Relaxed crystal structures

AgSc2AsTe2 (P-3m1), relaxed in r2SCAN:
{"group": "P-3m1", "cell": {"a": 4.048, "c": 10.377}, "sites": [["Ag", "1a", 0, 0, 0], ["Te", "2d", "1/3", "2/3", 0.1833], ["Sc", "2d", "2/3", "1/3", 0.3533], ["As", "1b", 0, 0, 0.5]]}

AgIrTe2 (Fd-3m), relaxed in r2SCAN:
{"group": "Fd-3m", "origin": 2, "cell": {"a": 11.384}, "sites": [["Ag", "16c", 0, 0, 0], ["Ir", "16d", 0.5, 0.5, 0.5], ["Te", "32e", 0.2642, 0.2642, 0.2642]]}

AgSc3Ru2Te3 (Imm2), relaxed in r2SCAN:
{"group": "Imm2", "cell": {"a": 4.493, "b": 13.378, "c": 6.414}, "sites": [["Ag", "2a", 0, 0, 0], ["Ru", "4d", 0, 0.334, 0.0068], ["Sc", "2b", 0, 0.5, 0.237], ["Sc", "4d", 0, 0.1727, 0.2627], ["Te", "2b", 0, 0.5, 0.7677], ["Te", "4d", 0, 0.1726, 0.7452]]}

AgHf2IrTe4 (Fd-3m), relaxed in r2SCAN:
{"group": "Fd-3m", "origin": 2, "cell": {"a": 12.41}, "sites": [["Ag", "8a", 0.125, 0.125, 0.125], ["Ir", "8b", 0.375, 0.375, 0.375], ["Hf", "16d", 0.5, 0.5, 0.5], ["Te", "32e", 0.2512, 0.2512, 0.2512]]}

AgMo3Te3 (P63/m), relaxed in r2SCAN:
{"group": "P6_3/m", "cell": {"a": 9.632, "c": 4.565}, "sites": [["Ag", "2c", "1/3", "2/3", 0.25], ["Mo", "6h", 0.17, 0.1432, 0.25], ["Te", "6h", 0.0595, 0.3666, 0.25]]}
